Relaxed surfaces of MgCo2O4 (Fd-3m)

Miller indices refer to the conventional cell with roughly a = 8.1 Å. A slab's termination, or an adsorbate's site, needn't be the most stable one. Unless it was free, the lattice is the bulk crystal's, which may come from another functional.

A (100) slab (24 Co, 12 Mg and 48 O atoms), relaxed in r2SCAN with the first 30 atoms held:
84
Lattice="5.7144 0 0 0 11.4288 0 0 0 26.442" pbc="T T F"
Mg 2.857 1.429 11.201
Mg 2.857 7.143 11.201
O 0 3.018 12.097
O 0 5.554 12.097
O 0 8.732 12.097
O 0 11.268 12.097
Co 1.429 4.286 12.211
Co 4.286 4.286 12.211
Co 1.429 10 12.211
Co 4.286 10 12.211
O 2.857 3.018 12.324
O 2.857 5.554 12.324
O 2.857 8.732 12.324
O 2.857 11.268 12.324
Mg 0 1.429 13.221
Mg 0 7.143 13.221
O 1.589 4.286 14.118
O 4.125 4.286 14.118
O 1.589 10 14.118
O 4.125 10 14.118
Co 2.857 0 14.231
Co 2.857 2.857 14.231
Co 2.857 5.714 14.231
Co 2.857 8.572 14.231
O 1.589 1.429 14.345
O 4.125 1.429 14.345
O 1.589 7.143 14.345
O 4.125 7.143 14.345
Mg 0 4.286 15.241
Mg 0 10 15.241
Mg 1.085 10 7.817
O 2.653 0.057 8.022
O 2.653 8.515 8.022
O 2.803 2.554 8.143
O 2.803 6.018 8.143
O 5.66 0.095 8.265
Co 1.358 1.424 8.257
Co 4.191 1.374 8.262
O 5.611 2.611 8.299
O 5.612 5.96 8.299
Co 1.358 7.148 8.257
Co 4.191 7.198 8.262
O 5.66 8.477 8.265
Mg 2.836 4.286 9.013
Mg 3.156 10 9.143
O 1.232 1.426 10.085
O 4.44 1.366 10.093
O 1.232 7.145 10.085
O 4.44 7.206 10.093
Co 5.677 2.863 10.174
Co 5.677 5.709 10.174
Co 0.023 8.577 10.201
O 1.339 10 10.235
Co 0.023 11.423 10.201
O 1.242 4.286 10.278
O 4.403 4.286 10.297
O 4.529 10 10.362
O 2.857 0.142 16.138
O 2.857 8.429 16.138
Co 1.434 1.418 16.236
Co 4.281 1.417 16.236
O 2.858 2.665 16.151
O 2.858 5.906 16.151
Co 1.434 7.154 16.236
Co 4.281 7.154 16.236
O 0 2.675 16.339
O 0 5.896 16.339
O 0.001 0.174 16.36
O 0.001 8.398 16.36
Mg 2.858 10 17.384
Mg 2.858 2.872 18.147
Mg 2.858 5.7 18.147
O 1.289 1.519 18.157
O 4.427 1.519 18.157
Co 0.001 2.905 18.162
Co 0.001 5.666 18.162
O 1.289 7.052 18.157
O 4.427 7.052 18.157
Co 0.001 8.588 18.184
Co 0.001 11.412 18.184
O 1.172 10 18.311
O 4.544 10 18.311
O 1.337 4.286 18.392
O 4.378 4.286 18.392

A (100) slab (24 Co, 12 Mg and 48 O atoms), relaxed in r2SCAN:
84
Lattice="8.0814 0 0 0 8.0814 0 0 0 26.442" pbc="T T F"
O 1.909 2.07 8.059
O 0.14 3.839 8.093
O 5.819 6.241 8.092
O 4.05 8.01 8.059
Co 8.047 2.026 8.246
Co 1.953 4.012 8.247
Co 4.007 6.067 8.245
Co 5.992 8.053 8.246
O 7.951 0.105 8.265
O 6.089 1.893 8.265
Mg 3.994 2.014 8.278
O 3.874 4.108 8.265
O 2.086 5.971 8.264
Mg 1.965 8.065 8.277
Mg 7.021 5.041 9.007
O 6.124 0.135 10.07
O 7.917 1.867 10.07
O 2.114 4.145 10.071
O 3.846 5.938 10.07
Co 6.026 2.035 10.188
Co 4.014 4.047 10.188
Co 1.946 6.036 10.188
Co 8.015 8.048 10.187
O 4.141 2.162 10.264
O 5.923 3.944 10.283
O 0.038 6.14 10.283
O 1.82 7.923 10.263
Mg 0.978 3.003 11.159
Mg 4.98 7.083 11.159
O 5.901 2.137 12.087
O 4.114 3.924 12.087
O 1.847 6.165 12.086
O 0.06 7.951 12.086
Co 3.991 2.014 12.178
Co 6.019 4.042 12.187
Co 8.024 6.047 12.187
Co 1.97 8.075 12.178
O 3.876 0.109 12.309
O 2.085 1.9 12.309
O 7.925 4.141 12.294
O 6.117 5.949 12.293
Mg 7.023 1.005 13.195
Mg 2.981 5.046 13.195
O 2.085 0.111 14.081
O 3.876 1.901 14.081
O 6.117 4.143 14.097
O 7.925 5.951 14.097
Co 1.97 2.016 14.213
Co 8.024 4.045 14.203
Co 6.019 6.049 14.203
Co 3.991 8.078 14.212
O 0.06 2.14 14.304
O 1.847 3.927 14.304
O 4.114 6.167 14.303
O 5.901 7.954 14.303
Mg 4.98 3.009 15.231
Mg 0.978 7.088 15.231
O 1.82 2.169 16.128
O 0.038 3.951 16.107
O 5.923 6.148 16.107
O 4.141 7.93 16.126
Co 8.015 2.043 16.203
Co 1.946 4.055 16.203
Co 4.014 6.044 16.203
Co 6.026 8.056 16.202
O 7.917 0.143 16.32
O 6.124 1.875 16.32
O 3.846 4.154 16.321
O 2.114 5.947 16.32
Mg 7.021 5.05 17.383
O 6.089 0.117 18.125
O 7.951 1.905 18.126
Mg 1.965 2.026 18.114
Co 5.992 2.038 18.144
Co 4.007 4.025 18.145
O 2.086 4.121 18.126
O 3.874 5.983 18.125
Co 1.953 6.08 18.144
Mg 3.994 8.078 18.112
Co 8.047 8.065 18.144
O 4.05 2.082 18.331
O 5.819 3.851 18.298
O 0.14 6.253 18.297
O 1.909 8.022 18.332

A (100) slab (12 Co, 6 Mg and 24 O atoms), relaxed in r2SCAN with the first 14 atoms held:
42
Lattice="5.7144 0 0 0 5.7144 0 0 0 25.5453" pbc="T T F"
Mg 4.286 2.857 11.201
O 0.16 0 12.097
O 2.697 0 12.097
Co 1.429 1.429 12.211
Co 1.429 4.286 12.211
O 0.16 2.857 12.324
O 2.697 2.857 12.324
Mg 4.286 0 13.221
O 1.429 1.589 14.118
O 1.429 4.125 14.118
Co 0 2.857 14.231
Co 2.857 2.857 14.231
O 4.286 1.589 14.345
O 4.286 4.125 14.345
Mg 1.429 0.952 7.938
O 2.975 2.603 7.989
O 5.596 2.603 7.989
Co 4.286 1.273 8.209
Co 4.286 4.074 8.185
O 2.999 5.551 8.248
O 5.573 5.551 8.248
Mg 1.429 3.147 9.077
O 4.286 1.215 10.068
O 1.429 1.293 10.135
O 4.286 4.432 10.13
Co 2.868 5.693 10.198
Co 5.703 5.693 10.198
O 1.429 4.489 10.345
Mg 1.429 5.709 15.275
O 3.001 2.858 16.133
O 5.57 2.858 16.133
O 3.043 0.001 16.334
O 5.528 0.001 16.334
Co 4.286 1.443 16.264
Co 4.286 4.273 16.264
Mg 1.429 2.858 17.41
O 4.286 1.217 18.127
O 4.286 4.499 18.127
Co 0.012 0.001 18.154
Co 2.845 0.001 18.154
O 1.429 1.173 18.286
O 1.429 4.542 18.285

A (311) slab (20 Co, 10 Mg and 40 O atoms), relaxed in r2SCAN with the first 26 atoms held:
70
Lattice="5.7144 0 0 -2.8572 9.4762 0 0 0 25.9965" pbc="T T F"
O 4.286 3.683 10.952
O 0.16 8.566 11.02
O 2.697 8.566 11.02
Co 4.286 0.431 11.527
O -0.16 1.771 12.033
O 3.018 1.771 12.033
O 1.429 6.655 12.102
O -1.429 6.558 12.307
Mg 1.429 4.738 12.44
Co 4.286 3.015 12.745
Co 0 7.753 12.745
Co 2.857 7.753 12.745
Mg 1.429 1.292 13.05
O 1.429 8.949 13.183
O -1.429 8.852 13.388
O -0.16 4.259 13.457
O 3.018 4.259 13.457
Co -1.429 5.6 13.963
O 4.286 2.347 14.538
O -0.16 6.94 14.47
O 3.018 6.94 14.47
O 1.429 2.25 14.743
Mg 4.286 0.431 14.877
Co 0 3.446 15.182
Co 2.857 3.446 15.182
Co -1.429 8.184 15.182
O -0.022 1.567 7.169
O 2.879 1.567 7.169
O -1.429 5.578 7.448
Mg 4.286 3.476 7.495
O 1.429 5.62 7.501
Co 1.429 2.199 7.896
Co -0.038 6.713 7.95
Co 2.895 6.713 7.95
Mg 4.286 0.467 8.001
O -1.429 7.876 8.318
O 1.429 7.976 8.44
O 0.17 3.477 8.683
O 2.687 3.477 8.683
Co 1.429 4.746 9.157
O 1.429 1.488 9.624
O 0.189 6.097 9.654
O 2.668 6.097 9.654
O 4.286 1.371 9.854
Mg -1.429 8.989 9.893
Co -0.001 2.577 10.315
Co 2.858 2.577 10.315
Co 1.429 7.35 10.299
Mg -1.429 5.589 10.58
O 1.429 3.74 10.813
Mg 1.429 6.463 15.452
O 4.286 4.644 15.629
O 1.429 4.531 15.817
O -2.685 9.44 15.877
O -0.172 9.44 15.877
Co 1.429 1.284 16.422
O 0.151 2.63 16.936
O 2.707 2.63 16.936
O -1.429 7.529 16.991
O 1.429 7.519 17.108
Mg -1.429 5.607 17.357
Co 1.429 3.927 17.558
Co -0.003 8.673 17.622
Co 2.86 8.673 17.622
Mg 4.286 1.979 17.828
O 1.429 0.335 18.069
O 4.286 0.151 18.326
O 0.198 5.103 18.279
O 2.659 5.103 18.279
Co 1.429 6.421 18.478

A (211) slab (28 Co, 14 Mg and 56 O atoms), relaxed in r2SCAN with the first 34 atoms held:
98
Lattice="5.7144 0 0 0 13.9973 0 0 0 25.8672" pbc="T T F"
O 3.018 10.563 11.191
O 5.554 10.563 11.191
Co 0 6.999 11.284
Co 2.857 6.999 11.284
O 0.16 3.434 11.377
O 2.697 3.434 11.377
O 4.286 8.1 11.924
O 1.429 1.363 12.109
Co 1.429 4.666 12.109
O 1.429 7.969 12.109
Mg 1.429 9.915 12.109
Co 4.286 11.664 12.109
Mg 1.429 13.414 12.109
O 4.286 1.232 12.294
O 0.16 5.898 12.841
O 2.697 5.898 12.841
Co 0 2.333 12.934
Co 2.857 2.333 12.934
O 3.018 12.765 13.026
O 5.554 12.765 13.026
O 1.429 3.434 13.573
Co 4.286 0 13.758
O 4.286 3.303 13.758
Mg 4.286 5.249 13.758
Co 1.429 6.999 13.758
Mg 4.286 8.748 13.758
O 4.286 10.694 13.758
O 1.429 10.563 13.944
O 3.018 1.232 14.491
O 5.554 1.232 14.491
Co 0 11.664 14.583
Co 2.857 11.664 14.583
O 0.16 8.1 14.676
O 2.697 8.1 14.676
O 4.286 1.374 7.211
Mg 4.286 13.519 7.297
O 1.429 1.193 7.356
Co 1.429 11.589 7.397
Co 2.876 2.236 8.046
Co 5.695 2.236 8.046
O 0.039 6.445 8.012
O 2.818 6.445 8.012
O 0.135 12.718 8.025
O 2.723 12.718 8.025
Mg 1.429 7.883 8.623
O 4.286 3.285 8.651
Mg 1.429 5.223 8.656
O 1.429 3.277 8.788
Co 4.286 7.026 8.85
O 1.429 10.577 8.824
Co 1.429 13.969 8.792
O 4.286 10.535 9.008
O 0.184 1.185 9.544
O 2.673 1.185 9.544
Co 2.873 11.59 9.635
Co 5.698 11.59 9.635
O 3.01 8.16 9.792
O 5.561 8.16 9.792
O 1.429 12.72 10.271
Mg 4.286 4.088 10.388
O 4.286 6.056 10.431
O 4.286 12.615 10.432
Mg 4.286 0.577 10.477
Co 1.429 2.332 10.466
Co 4.286 9.343 10.466
O 1.429 5.883 10.617
O 4.286 12.772 15.23
Mg 1.429 0.604 15.376
Co 4.286 2.327 15.414
Mg 1.429 4.118 15.414
O 1.429 6.037 15.379
Co 1.429 9.295 15.437
O 1.429 12.633 15.394
O 4.286 5.875 15.582
O 0.162 10.581 16.169
O 2.696 10.581 16.169
O 3.025 3.403 16.305
O 5.547 3.403 16.305
Co 2.859 6.986 16.266
Co 5.713 6.986 16.266
O 4.286 7.959 16.913
O 1.429 8.086 16.872
Mg 4.286 9.802 16.893
Co 1.429 11.728 16.998
O 4.286 1.366 17.091
Co 4.286 4.688 17.068
Mg 4.286 13.411 17.093
O 1.429 1.335 17.198
O 2.941 5.777 17.656
O 5.631 5.777 17.656
Co 2.862 2.406 17.891
Co 5.709 2.406 17.891
O 0.199 12.768 17.927
O 2.658 12.768 17.927
Co 1.429 0.015 18.351
O 4.286 3.422 18.527
Mg 1.429 5.118 18.549
O 1.429 3.21 18.749

A (331) slab (24 Co, 12 Mg and 48 O atoms), relaxed in r2SCAN with the first 33 atoms held:
84
Lattice="5.7144 0 0 2.8572 12.4542 0 0 0 25.4935" pbc="T T F"
Mg 1.429 3.605 10.868
O 4.286 8.923 10.918
O 7.143 8.702 10.97
O 3.018 2.512 11.126
O 5.554 2.512 11.126
Co 2.857 0.655 11.563
Co 5.714 0.655 11.563
Co 7.143 6.883 11.563
O 3.018 11.254 12.001
O 5.554 11.254 12.001
O 4.286 4.843 12.209
O 1.429 5.063 12.157
Mg 7.143 10.16 12.258
Co 4.286 2.95 12.49
Mg 4.286 8.194 12.722
O 1.429 0.836 12.824
O 4.286 1.057 12.772
O 2.697 7.1 12.98
O 5.875 7.1 12.98
Co 2.857 5.244 13.417
Co 5.714 5.244 13.417
Co 4.286 11.471 13.417
O 3.018 3.388 13.855
O 5.554 3.388 13.855
O 4.286 9.652 14.011
Mg 1.429 2.294 14.112
O 7.143 9.431 14.063
Co 7.143 7.538 14.344
Mg 4.286 0.328 14.576
O 1.429 5.645 14.626
O 4.286 5.424 14.678
O 3.018 11.688 14.834
O 5.554 11.688 14.834
Mg 4.286 6.82 7.39
O 4.286 11.9 7.36
O 2.75 5.741 7.516
O 5.821 5.741 7.516
Co 4.286 10.33 8.002
Co 2.859 3.991 8.052
Co 5.712 3.991 8.052
O 2.96 2.2 8.391
O 5.612 2.2 8.391
O 4.286 8.414 8.416
Mg 1.429 1.033 8.478
O 7.143 8.157 8.488
Co 7.143 6.284 8.727
Mg 7.143 11.493 9.012
O 1.429 4.416 9.087
O 4.286 4.106 9.181
O 2.992 10.389 9.288
O 5.579 10.389 9.288
Co 4.286 2.286 9.69
Co 2.836 8.531 9.69
Co 5.735 8.531 9.69
O 2.697 6.693 10.137
O 5.875 6.693 10.137
O 1.429 0.255 10.348
O 4.286 0.47 10.277
Mg 4.286 5.632 10.443
Co 4.286 10.826 10.664
Co 4.286 3.617 15.239
Co 2.877 9.84 15.291
Co 5.694 9.84 15.291
O 2.72 7.981 15.695
O 5.851 7.981 15.695
O 4.286 1.832 15.799
O 1.429 1.558 15.904
Mg 4.286 6.835 16.15
Co 4.286 12.106 16.237
Mg 1.429 4.994 16.521
O 4.286 10.234 16.479
O 7.143 9.977 16.562
O 2.99 3.783 16.663
O 5.581 3.783 16.663
Co 7.143 8.064 16.991
Co 2.916 1.889 17.051
Co 5.656 1.889 17.051
O 0.118 0.14 17.461
O 2.739 0.14 17.461
O 7.143 6.531 17.672
Mg 7.143 11.533 17.662
O 4.286 5.899 17.84
Co 4.286 4.208 17.877
O 4.286 2.325 18.251

A (311) slab (40 Co, 20 Mg and 80 O atoms), relaxed in r2SCAN:
140
Lattice="9.8976 0 0 3.2992 10.9422 0 0 0 26.5031" pbc="T T F"
Co 5.802 5.717 7.542
O 6.741 1.094 7.639
O 9.15 9.022 7.62
O 7.363 6.523 7.733
O 6.642 4.177 7.753
O 2.561 6.722 7.83
O 0.845 1.207 7.921
O 1.676 3.98 7.921
Mg 8.786 1.645 8.027
Mg 10.55 7.446 7.998
O 3.341 9.428 8.053
Co 2.306 2.252 8.425
Co 3.135 5.018 8.37
Co 8.171 5.001 8.443
Co 3.997 7.752 8.42
Co 10.147 10.361 8.445
Mg 5.777 2.555 8.514
Mg 7.563 8.335 8.523
Co 4.836 10.514 8.468
O 3.057 0.593 8.806
O 3.902 3.275 8.912
O 4.699 6.024 8.866
O 5.631 8.775 8.945
O 9.018 3.404 9.029
O 9.764 5.872 9.025
O 8.322 0.278 9.305
O 10.902 8.817 9.305
Co 10.672 4.253 9.55
Co 12.461 9.658 9.772
O 1.709 2.684 10.099
O 2.449 5.04 10.095
O 9.307 10.611 10.118
O 7.604 5.176 10.173
O 3.512 8.055 10.18
O 4.213 10.484 10.189
O 6.663 2.438 10.349
Mg 4.101 0.255 10.397
O 8.348 7.954 10.37
Mg 5.753 5.724 10.509
Co 3.291 3.484 10.773
Co 8.217 3.479 10.791
Co 9.063 6.234 10.799
Co 5.041 8.927 10.821
Co 7.432 0.735 10.865
Co 9.922 8.944 10.874
Mg 0.803 1.261 11.079
Mg 2.466 6.706 11.122
O 9.773 4.511 11.232
O 11.452 9.975 11.401
O 8.872 1.82 11.467
O 4.112 1.901 11.495
O 4.837 4.343 11.507
O 10.534 7.246 11.48
O 6.569 9.813 11.541
O 5.815 7.351 11.552
Co 5.754 2.742 12.008
Co 7.447 8.196 12.045
O 6.658 1.172 12.547
O 7.402 3.581 12.519
O 8.353 6.586 12.54
O 2.655 3.688 12.573
O 9.064 9.009 12.568
O 4.354 9.12 12.596
O 1.721 0.97 12.789
O 3.403 6.439 12.822
Mg 10.709 4.233 12.924
Mg 12.433 9.683 13.024
Co 3.276 1.999 13.229
Co 8.236 2.014 13.242
Co 4.124 4.725 13.252
Co 9.91 7.436 13.261
Co 4.972 7.452 13.274
Co 5.774 10.196 13.252
Mg 9.012 10.71 13.479
Mg 7.437 5.217 13.579
O 4.845 3.012 13.681
O 6.527 8.48 13.714
O 3.894 0.331 13.907
O 9.081 0.441 13.935
O 5.593 5.762 13.93
O 9.793 2.865 13.963
O 10.743 5.869 13.985
O 11.488 8.278 13.956
Co 0.801 1.254 14.458
Co 2.494 6.708 14.495
O 2.433 2.099 14.951
O 7.611 2.204 15.024
O 3.411 5.107 14.997
O 4.136 7.549 15.008
O 9.273 7.63 15.036
O 4.978 10.579 14.962
O 9.993 10.417 15.102
O 8.372 4.939 15.271
Mg 5.782 2.744 15.381
Mg 7.445 8.189 15.424
Co 8.223 0.507 15.63
Co 10.714 8.715 15.638
Co 3.207 0.523 15.683
Co 9.083 3.216 15.704
Co 4.957 5.966 15.73
Co 9.929 5.971 15.712
Mg 2.495 3.727 15.994
O 9.798 1.496 16.133
Mg 4.147 9.195 16.106
O 11.483 7.012 16.155
O 4.736 1.395 16.323
O 10.542 4.274 16.33
O 7.334 9.908 16.314
O 5.799 4.41 16.408
O 6.539 6.766 16.404
O 12.138 9.782 16.385
Co 8.983 10.734 16.731
Co 7.473 5.197 16.953
O 7.243 0.633 17.198
O 9.824 9.172 17.198
O 8.381 3.578 17.478
O 9.127 6.046 17.474
O 2.617 0.675 17.558
O 3.549 3.426 17.637
O 4.346 6.175 17.591
O 5.191 8.857 17.697
Mg 0.685 1.115 17.98
Mg 2.471 6.896 17.989
Co 6.711 9.878 18.035
Co 4.251 1.698 18.084
Co 5.113 4.432 18.133
Co 9.975 4.449 18.06
Co 5.942 7.198 18.079
Co 11.298 10.031 18.058
O 4.907 0.022 18.451
Mg 7.595 2.004 18.505
Mg 9.36 7.805 18.476
O 6.572 5.471 18.582
O 7.403 8.243 18.582
O 5.687 2.728 18.673
O 1.606 5.273 18.75
O 0.885 2.927 18.771
O 8.995 0.428 18.883
O 11.405 8.356 18.864
Co 2.446 3.733 18.961
